Relaxed point defects in MgCd3S4 (P-43m)

Each is one defect in a periodic cell, named by the atoms that it adds and removes. Nearby atoms may have rearranged, and its site needn't be the most stable one. Unless it was free, the lattice is the bulk crystal's, which may come from another functional.

P in place of one S atom (Cd36Mg12PS47, atomic moments summing to 0.5 μB), relaxed in r2SCAN+rVV10:
96
Lattice="5.7987 11.5974 5.7987 5.7987 5.7987 -11.5974 -5.7987 11.5974 -5.7987" pbc="T T T"
P 1.359 18.803 -16.032
Cd 0.018 14.543 -14.505
Cd 2.893 23.159 -14.5
S 1.449 16.034 -13.034
S 4.379 24.588 -13.016
Cd 2.888 8.716 -11.588
Mg -0.003 11.611 -11.603
Cd 2.918 14.509 -11.627
Mg 0.013 17.379 -11.582
Cd 2.901 20.322 -11.574
S 4.41 10.145 -10.154
S 1.441 13.005 -10.218
S -1.399 15.971 -10.178
S 4.394 15.983 -10.186
S 1.417 18.805 -10.185
S 4.395 21.812 -10.17
Cd -0.001 8.707 -8.699
Cd 2.911 11.587 -8.704
Cd 0.044 14.492 -8.719
Cd 5.8 14.481 -8.704
Cd 2.909 17.395 -8.696
Cd 0.005 20.291 -8.691
Cd 5.802 20.309 -8.692
Cd 2.906 23.219 -8.683
Cd 5.779 8.584 -8.628
S -1.331 12.955 -7.27
S 1.427 10.172 -7.205
S 7.192 10.172 -7.201
S 4.393 13 -7.206
S 1.422 15.982 -7.207
S 7.202 15.979 -7.215
S 4.398 18.806 -7.21
S 1.412 21.794 -7.209
S 7.207 21.805 -7.205
S 4.41 24.64 -7.214
S 4.329 7.164 -7.13
Cd 2.899 2.907 -5.801
Mg -0.007 5.812 -5.801
Cd -2.908 8.741 -5.785
Cd 2.88 8.694 -5.754
Mg 0.024 11.576 -5.792
Mg 5.797 11.59 -5.794
Cd -2.819 14.379 -5.821
Cd 2.91 14.492 -5.798
Cd 8.688 14.482 -5.807
Mg 0.004 17.386 -5.804
Mg 5.801 17.394 -5.803
Cd 2.9 20.294 -5.809
S 1.386 7.199 -4.358
S -1.424 10.227 -4.361
S 4.393 10.186 -4.377
S 1.415 13.006 -4.386
S 7.2 13.004 -4.385
S -1.403 15.969 -4.405
S 4.39 15.995 -4.388
S 10.17 15.99 -4.412
S 1.413 18.8 -4.401
S 7.201 18.807 -4.39
S 4.39 21.785 -4.404
Cd 0.011 2.915 -2.91
Cd -2.9 5.814 -2.9
Cd 2.9 5.782 -2.889
Cd -0.023 8.707 -2.885
Cd 2.904 11.597 -2.892
Cd -2.854 11.764 -2.876
Cd 0.032 14.525 -2.898
Cd 5.791 14.495 -2.899
Cd 2.915 17.42 -2.896
Cd 8.683 17.389 -2.901
Cd -0.013 20.275 -2.915
Cd 2.892 23.184 -2.912
S 1.448 4.339 -1.384
S -1.386 7.176 -1.39
S 4.394 7.2 -1.409
S 1.413 10.185 -1.409
S 4.388 13.008 -1.402
S 1.43 16.016 -1.402
S 7.192 15.986 -1.406
S 4.385 18.841 -1.392
S 1.385 21.78 -1.432
S -1.342 13.056 -1.348
Mg 0.019 5.75 0.018
Cd 2.894 8.681 -0.005
Mg 0.019 11.584 0.016
Mg 5.796 11.595 0.002
Cd 2.908 14.51 0.003
Mg 0.004 17.409 0.005
S 1.413 7.192 1.41
S 4.381 10.179 1.4
S 1.398 13.028 1.396
S 7.208 13.008 1.402
S 4.393 16.006 1.41
S 1.41 18.825 1.41
Cd 2.86 11.584 2.859
S 4.315 13.041 4.315
Mg 5.689 11.604 5.681

Sb in place of one S atom (Cd18Mg6S23Sb, charge +1), relaxed in r2SCAN+rVV10:
48
Lattice="-5.7987 -5.7987 5.7987 -5.7987 5.7987 5.7987 -5.7987 0 -11.5974" pbc="T T T"
S -7.311 1.46 -7.204
Cd -8.45 -2.743 -5.994
Mg -5.761 0.074 -5.891
Mg -11.644 -0.013 -5.708
Cd -8.617 3.02 -5.67
Sb -9.877 -4.652 -4.654
S -10.146 1.443 -4.467
S -7.093 -1.324 -4.432
Cd -11.751 -3.063 -3.08
Cd -8.7 -0.026 -2.977
Cd -3.009 -0.03 -2.952
Cd -11.44 3.01 -3.001
Cd -5.714 2.741 -2.867
Cd -14.453 0.169 -2.716
S -10.194 -1.578 -1.645
S -12.732 1.476 -1.477
S -4.409 -1.464 -1.439
S -7.236 1.356 -1.424
S -10.109 4.421 -1.41
S -15.864 -0.707 -0.669
Cd -8.673 -2.856 -0.075
Mg -11.452 -0.09 -0.116
Mg -5.818 -0.058 -0.051
Mg -0.682 -0.007 -0.003
Cd -8.712 2.87 -0.031
S -10.133 -4.378 1.312
S -12.741 -1.469 1.425
S -7.229 -1.391 1.407
S -10.14 1.348 1.368
S -4.413 1.389 1.37
S -7.232 4.376 1.44
S -1.64 -1.504 1.545
Cd -6.163 2.541 2.664
Cd -11.579 2.855 2.792
Cd -5.845 -2.868 2.925
Cd -8.755 -0.068 2.924
Cd -14.176 -0.127 3.029
Cd -3.042 0.032 3.001
S -7.452 -4.267 4.305
S -10.281 -1.4 4.397
S -4.482 -1.395 4.442
S -7.297 1.371 4.488
S -12.873 1.459 4.456
Cd -8.797 -2.774 5.838
Mg -11.59 -0.01 5.871
Cd -8.867 2.825 5.856
S -7.34 -1.349 7.305
S -10.246 1.35 7.351

Sb in place of one S atom (Cd18Mg6S23Sb, charge +3), loosely relaxed in r2SCAN+rVV10:
48
Lattice="-5.7987 -5.7987 5.7987 -5.7987 5.7987 5.7987 -5.7987 0 -11.5974" pbc="T T T"
Cd -8.634 0.014 -8.704
S -10.146 -1.271 -7.169
S -7.284 1.524 -7.202
Cd -8.776 -2.994 -5.859
Mg -5.903 0.035 -5.845
Mg -11.526 0.119 -5.761
Cd -8.736 2.991 -5.681
Sb -10.784 -4.927 -5.246
S -7.212 -1.486 -4.442
S -12.968 -1.306 -4.36
S -10.115 1.447 -4.33
Cd -3.195 -0.131 -3.328
Cd -8.57 0.016 -2.953
Cd -5.698 -2.801 -2.912
Cd -11.542 2.932 -2.921
Cd -14.428 0.065 -2.771
Cd -11.806 -2.509 -2.536
S -4.1 -1.385 -1.367
S -10.041 -1.301 -1.35
S -12.876 1.448 -1.39
S -7.102 1.433 -1.435
S -10.184 4.466 -1.41
S -16.081 -1.061 -1.058
Mg -5.693 0.002 -0.056
Cd -8.681 2.864 -0.089
Cd -8.588 -2.825 0.035
Mg -11.458 0.129 0.059
S -10.262 -4.266 1.275
S -4.254 1.403 1.335
S -12.936 -1.312 1.391
S -7.101 -1.34 1.435
S -7.165 4.391 1.408
S -10.057 1.491 1.486
Cd -5.889 2.634 2.624
Cd -11.533 -2.821 2.921
Cd -8.566 0.082 2.935
Cd -5.739 -2.757 2.993
Cd -14.163 -0.183 3.204
S -10.042 -1.386 4.376
S -12.861 1.514 4.442
S -7.166 1.625 4.488
S -6.868 -4.402 4.704
Mg -7.057 4.691 4.915
Cd -8.59 -2.835 5.832
Mg -11.518 -0.037 5.765
Cd -8.949 2.607 6.088
S -7.391 4.195 7.245
S -10.384 1.23 7.454

Sb in place of one S atom (Cd18Mg6S23Sb, charge +2, atomic moments summing to 0.5 μB), relaxed in r2SCAN+rVV10:
48
Lattice="-5.7987 -5.7987 5.7987 -5.7987 5.7987 5.7987 -5.7987 0 -11.5974" pbc="T T T"
S -7.338 1.42 -7.229
S -10.261 -1.541 -7.05
Cd -8.281 -2.73 -5.995
Mg -5.749 0.097 -5.913
Mg -11.642 -0.043 -5.713
Cd -8.606 2.978 -5.689
Sb -9.916 -4.67 -4.681
S -10.144 1.427 -4.486
S -7.039 -1.305 -4.41
Cd -11.783 -3.021 -3.023
Cd -8.683 -0.009 -2.98
Cd -3.025 -0.014 -2.959
Cd -11.448 2.99 -3.041
Cd -5.71 2.757 -2.87
Cd -14.438 0.155 -2.748
S -10.161 -1.58 -1.658
S -12.712 1.439 -1.488
S -10.108 4.507 -1.54
S -4.385 -1.448 -1.411
S -7.241 1.383 -1.43
S -15.883 -0.677 -0.637
Mg -11.387 -0.086 -0.126
Mg -0.767 -0.097 -0.058
Mg -5.826 -0.046 -0.051
Cd -8.737 2.929 -0.092
Cd -8.666 -2.84 -0.047
S -10.144 -4.361 1.303
S -10.113 1.383 1.344
S -12.736 -1.465 1.365
S -7.22 -1.382 1.422
S -4.426 1.365 1.408
S -7.266 4.393 1.415
S -1.674 -1.529 1.569
Cd -6.209 2.545 2.626
Cd -11.512 2.876 2.812
Cd -5.869 -2.888 2.923
Cd -8.748 -0.047 2.924
Cd -3.112 -0.042 3.04
Cd -14.002 -0.157 3.058
S -7.468 -4.268 4.319
S -10.284 -1.386 4.387
S -7.275 1.366 4.49
S -12.849 1.5 4.461
Cd -8.842 -2.797 5.846
Mg -11.588 -0.012 5.875
Cd -8.875 2.786 5.855
S -7.35 -1.372 7.289
S -10.257 1.334 7.368

Sb in place of one S atom (Cd36Mg12S47Sb, charge -1), relaxed in r2SCAN+rVV10:
96
Lattice="5.7987 11.5974 5.7987 5.7987 5.7987 -11.5974 -5.7987 11.5974 -5.7987" pbc="T T T"
Cd 0.01 14.532 -14.499
Cd 2.945 17.389 -14.446
S 1.413 15.944 -12.957
S 4.375 24.581 -13.019
Cd 2.929 8.704 -11.585
Cd 2.907 14.469 -11.59
Mg 0.003 17.412 -11.628
Cd 2.898 20.307 -11.626
S 4.325 10.261 -10.18
S 1.392 13.005 -10.211
S -1.403 16.007 -10.217
S 4.396 15.976 -10.189
S 1.412 18.818 -10.203
S 4.388 21.795 -10.186
Cd 2.931 5.826 -8.7
Cd 0.004 8.705 -8.702
Cd -2.901 11.622 -8.667
Cd 2.85 11.628 -8.685
Cd 0.012 14.52 -8.746
Cd 5.782 14.469 -8.705
Cd 2.911 17.413 -8.724
Cd 5.804 20.31 -8.7
Cd 2.906 23.199 -8.689
Cd 5.769 8.78 -8.638
S -1.351 13.028 -7.265
S 4.332 7.23 -7.15
S 1.379 10.21 -7.201
S 4.366 13.014 -7.191
S 1.431 15.995 -7.244
S 7.191 15.963 -7.224
S 4.406 18.804 -7.216
S 1.411 21.787 -7.206
S 7.212 21.786 -7.21
S 4.389 24.613 -7.211
S 7.198 10.269 -7.129
Cd 2.896 2.905 -5.796
Cd -2.898 8.732 -5.785
Cd 2.852 8.723 -5.788
Mg -0.032 11.615 -5.792
Mg 5.755 11.619 -5.757
Cd 8.625 14.416 -5.814
Cd 2.882 14.511 -5.793
Cd -2.842 14.578 -5.833
Mg 0.041 17.416 -5.842
Mg 5.811 17.391 -5.803
Cd 2.932 20.316 -5.809
Mg 5.794 23.194 -5.811
Sb -4.46 12.968 -4.46
S 1.387 7.208 -4.407
S -1.36 10.148 -4.381
S 4.354 10.198 -4.368
S 1.396 13.021 -4.386
S 10.086 15.895 -4.4
S 4.394 15.989 -4.389
S -1.333 16.067 -4.4
S 1.46 18.788 -4.438
S 7.209 18.809 -4.397
S 4.391 21.802 -4.386
S 7.16 12.991 -4.339
Cd -0.012 20.209 -2.966
Cd 0.013 2.906 -2.873
Cd -2.903 5.81 -2.903
Cd 2.912 5.831 -2.95
Cd 0.009 8.672 -2.889
Cd 5.805 8.712 -2.918
Cd 2.874 11.615 -2.887
Cd -0.031 14.509 -2.901
Cd 5.789 14.519 -2.865
Cd -2.913 17.357 -2.913
Cd 2.911 17.4 -2.893
S 1.416 4.464 -1.475
S 1.401 21.692 -1.509
S -1.405 7.196 -1.405
S 4.408 7.214 -1.434
S 1.412 10.176 -1.4
S 4.383 13.006 -1.392
S 1.41 15.998 -1.414
S 7.213 16.005 -1.408
S 4.388 18.815 -1.41
S -1.35 13.019 -1.35
Mg -0.004 5.779 -0.003
Cd 2.896 8.668 -0.016
Mg 0.013 11.583 0.013
Mg 5.797 11.591 0.01
Cd 2.897 14.514 0.001
Mg 0 17.403 0.001
Mg 5.788 17.397 -0.005
S 1.404 7.195 1.404
S 4.381 10.16 1.391
S 1.391 13.024 1.389
S 7.202 13.008 1.41
S 4.387 15.989 1.411
S 1.405 18.817 1.405
Cd 2.846 11.569 2.837
S 4.302 13.001 4.299
Mg 5.61 11.406 5.609

Sb in place of one S atom (Cd36Mg12S47Sb, atomic moments summing to 0.5 μB), relaxed in r2SCAN+rVV10:
96
Lattice="5.7987 11.5974 5.7987 5.7987 5.7987 -11.5974 -5.7987 11.5974 -5.7987" pbc="T T T"
Sb 1.33 18.823 -16.058
Cd 2.9 11.619 -14.488
Cd 0.02 14.543 -14.503
Cd 2.885 23.153 -14.506
Cd 3.034 17.494 -14.357
S 4.412 12.977 -12.977
S 1.441 16.006 -13.001
S 4.375 24.583 -13.015
S 4.5 18.882 -12.891
Cd 2.897 8.723 -11.575
Mg -0.008 11.615 -11.609
Mg 5.817 11.554 -11.574
Cd 2.924 14.495 -11.614
Mg 0.011 17.391 -11.584
Mg 5.834 17.372 -11.556
Cd 2.9 20.335 -11.563
Mg 5.806 23.211 -11.587
S 1.433 13.005 -10.23
S 7.208 12.988 -10.183
S -1.406 15.994 -10.181
S 4.399 15.972 -10.178
S 1.415 18.811 -10.185
S 7.192 18.836 -10.198
S 4.396 21.825 -10.157
S 7.211 24.627 -10.181
S 4.38 10.191 -10.144
Cd 0.075 14.53 -8.763
Cd 8.626 17.36 -8.766
Cd 0.006 8.718 -8.7
Cd -2.906 11.606 -8.701
Cd 2.877 11.622 -8.695
Cd 5.786 14.458 -8.689
Cd 2.925 17.414 -8.706
Cd 0.01 20.303 -8.69
Cd 5.808 20.32 -8.682
Cd 2.908 23.227 -8.665
Cd 5.654 8.704 -8.483
S -1.279 12.961 -7.32
S 10.06 18.856 -7.331
S 1.413 10.195 -7.2
S 7.192 10.224 -7.15
S 4.376 12.996 -7.185
S 1.441 15.991 -7.221
S 7.194 15.962 -7.214
S 4.411 18.808 -7.208
S 1.416 21.795 -7.199
S 7.211 21.811 -7.199
S 4.401 24.652 -7.201
S 4.272 7.161 -7.072
Mg 11.332 17.267 -6.058
Cd -2.687 14.503 -5.935
Cd 2.893 2.918 -5.789
Mg -0.016 5.817 -5.801
Cd -2.904 8.743 -5.768
Mg 0.012 11.593 -5.781
Mg 5.771 11.606 -5.752
Cd 8.644 14.434 -5.804
Cd 2.902 14.505 -5.784
Mg 0.041 17.404 -5.819
Mg 5.808 17.391 -5.8
Cd 2.926 20.311 -5.808
Cd 2.829 8.728 -5.718
S 1.362 7.205 -4.358
S -1.403 10.208 -4.35
S 4.369 10.191 -4.352
S 1.411 13.012 -4.375
S 10.122 15.946 -4.405
S -1.354 16.023 -4.397
S 4.395 15.997 -4.38
S 1.449 18.799 -4.421
S 7.202 18.815 -4.391
S 4.398 21.801 -4.397
S 7.171 13 -4.346
Cd 0.019 2.925 -2.898
Cd 2.899 5.823 -2.916
Cd -0.019 8.695 -2.863
Cd 2.889 11.613 -2.862
Cd 0.03 14.534 -2.891
Cd 5.782 14.512 -2.868
Cd 2.93 17.428 -2.887
Cd 8.686 17.405 -2.905
Cd -0.007 20.23 -2.945
S 1.393 21.743 -1.468
S 1.45 4.391 -1.413
S 4.409 7.196 -1.417
S 1.416 10.171 -1.388
S 4.388 13.01 -1.378
S 1.438 16.026 -1.398
S 7.196 16.002 -1.395
S 4.393 18.854 -1.392
Cd 2.908 8.659 -0.003
Mg 5.797 11.59 0.015
Cd 2.909 14.522 0.015
S 4.383 10.164 1.403
S 7.205 13.014 1.41
S 4.393 16.013 1.42

Cu in place of one Mg atom (Cd18CuMg5S24, charge +3), loosely relaxed in r2SCAN+rVV10:
48
Lattice="-5.7987 -5.7987 5.7987 -5.7987 5.7987 5.7987 -5.7987 0 -11.5974" pbc="T T T"
S -7.241 -1.291 -10.153
S -7.308 1.362 -7.23
Cd -8.61 -2.895 -5.969
Mg -11.611 -0.027 -5.765
Mg -5.852 -0.01 -5.793
Cd -8.602 2.816 -5.615
S -7.275 -1.454 -4.421
S -10.223 1.416 -4.392
S -4.437 1.394 -4.43
Cd -11.546 3.009 -2.961
Cd -8.68 0.027 -2.928
Cd -3.015 -0.018 -2.943
Cd -5.726 2.848 -2.84
Cd -11.893 -2.64 -2.594
S -10.107 -1.437 -1.433
S -4.457 -1.371 -1.416
S -12.843 1.428 -1.441
S -7.252 1.45 -1.411
S -10.199 4.457 -1.423
S -15.721 -0.783 -0.872
Cd -8.686 -2.952 0.031
Mg -5.9 -0.016 -0.009
Cu -0.393 0.017 -0.032
Mg -11.414 0.052 0.011
Cd -8.702 2.982 -0.022
S -15.74 0.528 0.707
S -12.827 -1.431 1.369
S -7.263 -1.416 1.443
S -4.456 1.374 1.429
S -7.19 4.493 1.419
S -10.089 1.473 1.455
Cd -6.167 2.651 2.668
Cd -5.895 -2.949 2.878
Cd -3.065 -0.063 2.95
Cd -11.602 2.908 2.851
Cd -14.265 -0.229 3.01
Cd -8.708 -0.019 2.969
S -7.289 -4.46 4.383
S -4.499 -1.516 4.435
S -10.184 -1.419 4.432
S -12.993 1.431 4.358
S -7.235 1.441 4.506
Cd -8.779 -2.977 5.799
Mg -11.558 0.051 5.777
Cd -8.744 3.029 5.776
S -7.277 -1.461 7.196
S -10.182 1.493 7.19
Cd -8.569 0.233 8.565

Cu in place of one Mg atom (Cd18CuMg5S24, atomic moments summing to 0.8 μB), relaxed in r2SCAN+rVV10:
48
Lattice="-5.7987 -5.7987 5.7987 -5.7987 5.7987 5.7987 -5.7987 0 -11.5974" pbc="T T T"
S -7.254 1.436 -7.185
Cd -8.736 -2.989 -5.805
Mg -5.84 0.001 -5.791
Cd -8.735 2.988 -5.81
S -10.237 -4.532 -4.436
S -7.254 -1.448 -4.409
S -10.196 1.449 -4.406
S -4.403 1.408 -4.395
Cd -11.591 -2.983 -2.936
Cd -14.465 -0.007 -2.929
Cd -8.713 0.006 -2.923
Cd -2.912 -0.005 -2.914
Cd -11.597 2.986 -2.948
S -10.194 -1.443 -1.452
S -12.974 1.436 -1.46
S -4.413 -1.392 -1.41
S -7.216 1.399 -1.414
S -10.193 4.41 -1.393
Cd -8.699 -2.9 -0.004
Mg -11.579 0.004 -0.036
Mg -5.819 -0.002 0.032
Cd -8.694 2.901 -0.005
S -7.202 -1.45 1.45
S -12.981 -1.391 1.404
S -1.365 -1.244 1.362
S -10.174 1.401 1.407
S -4.422 1.432 1.448
S -7.2 4.41 1.388
Cd -5.801 -2.986 2.933
Cd -11.593 -2.895 2.907
Cd -14.481 -0.005 2.908
Cd -8.68 0.006 2.916
Cd -2.929 0.001 2.923
Cd -11.597 2.902 2.885
Cd -5.788 2.985 2.935
S -7.164 -4.532 4.436
S -10.144 -1.441 4.404
S -4.404 -1.445 4.4
S -12.991 1.41 4.39
S -7.194 1.45 4.397
Cu -5.797 -5.797 5.795
Cd -8.662 -2.985 5.797
Mg -11.556 0.006 5.788
Mg -5.799 0.006 5.796
Cd -8.653 2.989 5.797
S -7.191 -1.446 7.191
S -10.134 1.441 7.181
S -10.227 -1.255 10.226

Cu in place of one Mg atom (Cd18CuMg5S24, charge +2, atomic moments summing to 0.8 μB), loosely relaxed in r2SCAN+rVV10:
48
Lattice="-5.7987 -5.7987 5.7987 -5.7987 5.7987 5.7987 -5.7987 0 -11.5974" pbc="T T T"
S -7.303 1.382 -7.21
Cd -8.594 -2.902 -5.993
Mg -11.604 -0.021 -5.771
Mg -5.831 -0.003 -5.79
Cd -8.607 2.862 -5.615
S -7.263 -1.458 -4.431
S -10.206 1.413 -4.399
S -4.399 1.365 -4.399
Cd -14.424 0.226 -2.962
Cd -11.554 3.01 -2.994
Cd -8.676 0.014 -2.941
Cd -2.952 -0.012 -2.865
Cd -5.716 2.821 -2.836
Cd -11.93 -2.586 -2.557
S -12.817 1.429 -1.463
S -10.203 4.461 -1.45
S -10.104 -1.422 -1.415
S -4.447 -1.413 -1.423
S -7.244 1.418 -1.407
S -15.721 -0.772 -0.798
Cd -8.726 2.958 -0.052
Cd -8.688 -2.96 0.036
Mg -11.436 0.048 0.019
Mg -5.863 -0.04 -0.022
Cu -0.391 0.02 -0.005
S -15.722 0.656 0.689
S -12.804 -1.444 1.395
S -7.252 -1.416 1.427
S -1.453 -1.336 1.411
S -4.439 1.374 1.406
S -10.104 1.464 1.445
S -7.231 4.455 1.402
Cd -6.194 2.605 2.62
Cd -5.884 -2.923 2.909
Cd -14.322 -0.184 2.926
Cd -3.016 -0.054 2.914
Cd -8.724 -0.036 2.945
Cd -11.611 2.898 2.864
S -13.025 1.413 4.344
S -7.253 -4.407 4.413
S -4.459 -1.472 4.423
S -10.198 -1.418 4.429
S -7.251 1.412 4.48
Cd -8.754 -2.945 5.797
Mg -11.595 0.028 5.776
Cd -8.756 2.975 5.81
S -7.291 -1.411 7.22
S -10.229 1.454 7.208

Cu in place of one Mg atom (Cd36CuMg11S48, charge -1), relaxed in r2SCAN+rVV10:
96
Lattice="5.7987 11.5974 5.7987 5.7987 5.7987 -11.5974 -5.7987 11.5974 -5.7987" pbc="T T T"
S 1.409 15.99 -13.016
Cu 5.8 5.805 -11.593
Mg 0 11.598 -11.597
Cd 2.894 14.504 -11.611
Mg 0.003 17.397 -11.609
Cd 2.902 20.298 -11.613
S 4.39 10.185 -10.188
S 1.41 13.013 -10.187
S -1.407 15.993 -10.192
S 4.389 15.987 -10.186
S 1.41 18.81 -10.19
S 4.39 21.781 -10.188
Cd 5.83 8.65 -8.75
Cd 5.769 26.145 -8.753
Cd 2.904 11.592 -8.705
Cd -0.012 14.495 -8.693
Cd 5.813 14.507 -8.69
Cd 2.902 17.404 -8.696
Cd 5.813 20.299 -8.694
Cd 2.907 23.213 -8.702
S 4.393 7.209 -7.214
S 1.406 10.195 -7.206
S 7.2 10.179 -7.223
S -1.413 13.008 -7.205
S 4.391 13.01 -7.208
S 1.406 15.994 -7.206
S 7.216 15.994 -7.205
S 4.39 18.813 -7.202
S 1.416 21.794 -7.211
S 7.22 21.78 -7.195
S 4.407 24.616 -7.217
Mg 0.001 5.798 -5.799
Cd 2.905 8.696 -5.812
Mg -0.011 11.599 -5.797
Mg 5.811 11.599 -5.806
Cd -2.95 14.449 -5.769
Cd 2.902 14.503 -5.797
Cd 8.754 14.55 -5.771
Mg -0.007 17.398 -5.787
Mg 5.809 17.4 -5.795
Cd 8.748 20.247 -5.829
Cd 2.898 20.303 -5.782
S -4.464 12.936 -4.465
S 10.263 16.065 -4.465
S 1.411 7.214 -4.39
S -1.418 10.191 -4.391
S 4.392 10.195 -4.393
S 1.408 13.011 -4.39
S 7.22 13.019 -4.406
S -1.423 15.978 -4.398
S 4.387 15.995 -4.384
S 1.394 18.818 -4.379
S 7.209 18.812 -4.388
S 4.38 21.803 -4.376
Cd -2.95 11.633 -2.952
Cd 8.749 17.372 -2.954
Cd 2.893 5.793 -2.895
Cd -0.012 8.706 -2.906
Cd 5.801 8.705 -2.897
Cd 2.902 11.605 -2.898
Cd -0.014 14.499 -2.898
Cd 5.816 14.505 -2.901
Cd -2.893 17.4 -2.894
Cd 2.896 17.414 -2.892
Cd 5.794 20.294 -2.901
Cd 0.029 20.349 -2.844
Cd 2.847 23.17 -2.85
S 1.41 4.387 -1.41
S -1.405 7.205 -1.406
S 4.391 7.212 -1.408
S 1.412 10.189 -1.411
S -1.416 12.992 -1.417
S 4.397 13.014 -1.41
S 1.41 15.983 -1.41
S 7.222 16.005 -1.42
S -1.407 18.807 -1.408
S 4.381 18.817 -1.393
S 1.335 21.864 -1.336
Mg 0.002 5.788 0.002
Cd 2.908 8.709 0.014
Mg 0.002 11.599 0.002
Mg 5.803 11.601 0.009
Cd 2.904 14.5 0.013
Cd 8.697 14.496 -0.006
Mg 0.001 17.401 0
Cd 2.845 20.347 -0.031
S 1.408 7.209 1.408
S 4.393 10.195 1.416
S 1.418 12.997 1.418
S 7.21 13.013 1.409
S 4.403 15.981 1.421
S 1.409 18.806 1.407
Cd 5.769 14.448 2.948
Cd 2.895 17.397 2.895
Cd 2.952 11.635 2.951
S 4.466 12.936 4.465

Cu in place of one Mg atom (Cd36CuMg11S48, charge +1, atomic moments summing to 1.5 μB), relaxed in r2SCAN+rVV10:
96
Lattice="5.7987 11.5974 5.7987 5.7987 5.7987 -11.5974 -5.7987 11.5974 -5.7987" pbc="T T T"
Cd 0.018 14.543 -14.524
S 1.411 15.997 -13
Mg -0.009 11.612 -11.598
Cd 2.904 14.504 -11.593
Mg -0.001 17.398 -11.585
Cd 2.898 20.295 -11.597
S 4.4 10.167 -10.203
S 1.409 13.01 -10.184
S -1.417 15.989 -10.176
S 4.383 16.003 -10.184
S 1.403 18.814 -10.186
S 4.385 21.792 -10.194
Cd 2.923 5.824 -8.726
Cd -0.003 8.712 -8.696
Cd 5.797 8.658 -8.735
Cd -2.923 11.623 -8.671
Cd 2.912 11.598 -8.708
Cd 0.008 14.511 -8.693
Cd 5.794 14.509 -8.705
Cd 2.89 17.408 -8.692
Cd 8.688 17.413 -8.701
Cd 5.794 20.304 -8.698
Cd 2.901 23.209 -8.708
S 4.397 7.206 -7.213
S 1.422 10.189 -7.217
S 7.208 10.159 -7.247
S -1.408 13.006 -7.201
S 4.397 13.008 -7.216
S 1.4 16.003 -7.191
S 7.203 16.009 -7.208
S 10.232 18.72 -7.153
S 4.38 18.822 -7.202
S 1.41 21.801 -7.218
S 7.212 21.784 -7.2
S 4.398 24.64 -7.237
Cd 2.902 2.911 -5.798
Mg 0.004 5.804 -5.806
Cd -2.915 8.736 -5.789
Cd 2.906 8.709 -5.794
Mg 0.016 11.598 -5.801
Mg 5.82 11.599 -5.82
Cd -2.929 14.46 -5.801
Cd 2.902 14.5 -5.807
Cd 8.726 14.552 -5.817
Mg -0.02 17.403 -5.777
Mg 5.782 17.409 -5.798
Cd 2.884 20.304 -5.8
Cd 8.71 20.279 -5.813
S -4.452 12.88 -4.459
S 10.291 16.093 -4.48
S 1.416 7.206 -4.392
S -1.396 10.193 -4.391
S 4.405 10.201 -4.4
S 1.412 13.015 -4.396
S 7.24 13.042 -4.418
S -1.444 15.961 -4.39
S 4.379 15.999 -4.39
S 1.382 18.846 -4.355
S 7.207 18.815 -4.396
S 4.358 21.801 -4.368
Cd -2.898 5.805 -2.9
Cd 2.891 5.798 -2.885
Cd 0.011 8.702 -2.897
Cd 5.793 8.703 -2.896
Cd -2.897 11.589 -2.906
Cd 2.906 11.608 -2.909
Cd 0.002 14.497 -2.902
Cd 5.797 14.502 -2.916
Cd 2.889 17.407 -2.901
Cd -0.018 20.354 -2.866
S 1.395 4.368 -1.398
S -1.409 7.215 -1.411
S 4.383 7.213 -1.401
S 1.415 10.203 -1.415
S -1.419 13.006 -1.421
S 4.396 13.022 -1.418
S 1.405 15.993 -1.413
S 7.233 15.996 -1.442
S -1.408 18.821 -1.408
S 4.368 18.831 -1.403
S 1.327 21.89 -1.3
Cu -0.016 0.037 -0.019
Mg -0.001 5.808 -0.001
Cd 2.896 8.714 -0.002
Mg -0.003 11.601 -0.004
Mg 5.799 11.611 -0.013
Cd 2.899 14.504 -0.004
Mg 0 17.399 0
S 1.409 7.221 1.408
S 4.39 10.214 1.412
S 1.406 13.016 1.406
S 7.201 13.015 1.415
S 4.4 15.978 1.418
S 1.41 18.814 1.407
Cd 2.896 5.812 2.896
Cd 5.783 14.473 2.923

Ag in place of one Mg atom (AgCd18Mg5S24, charge -1), relaxed in r2SCAN+rVV10:
48
Lattice="-5.7987 -5.7987 5.7987 -5.7987 5.7987 5.7987 -5.7987 0 -11.5974" pbc="T T T"
S -7.193 1.402 -7.225
Ag -11.596 -5.782 -5.787
Cd -8.7 -2.896 -5.792
Mg -5.79 -0.001 -5.826
Cd -8.697 2.899 -5.838
S -7.186 -1.392 -4.394
S -10.178 1.413 -4.392
S -4.397 1.414 -4.412
S -10.127 -4.327 -4.335
Cd -11.581 -2.891 -2.911
Cd -5.804 -2.897 -2.894
Cd -8.7 -0.003 -2.911
Cd -2.889 0.021 -2.901
Cd -11.621 2.892 -2.908
S -10.19 -1.383 -1.393
S -4.383 -1.414 -1.422
S -13.01 1.401 -1.397
S -7.204 1.409 -1.42
S -10.179 4.373 -1.415
Cd -8.697 -2.888 -0.005
Mg -11.615 0.002 0.015
Mg -5.783 0.003 -0.017
Cd -8.698 2.89 -0.002
S -13.013 -1.419 1.416
S -7.205 -1.387 1.389
S -10.193 1.408 1.416
S -4.383 1.402 1.39
S -7.218 4.373 1.411
Cd -11.589 -2.897 2.892
Cd -5.808 -2.894 2.903
Cd -14.504 0.015 2.894
Cd -8.694 -0.006 2.903
Cd -2.892 -0.021 2.884
Cd -5.765 2.898 2.902
S -7.257 -4.333 4.33
S -10.206 -1.393 4.39
S -4.396 -1.399 4.395
S -12.999 1.412 4.405
S -7.212 1.411 4.379
Cd -8.687 -2.9 5.78
Mg -11.608 -0.002 5.82
Mg -5.798 0.01 5.796
Cd -8.695 2.898 5.818
S -7.2 -1.4 7.195
S -10.2 1.404 7.211
S -7.252 4.335 7.249
Cd -8.704 -0.016 8.701
S -10.144 -1.452 10.143
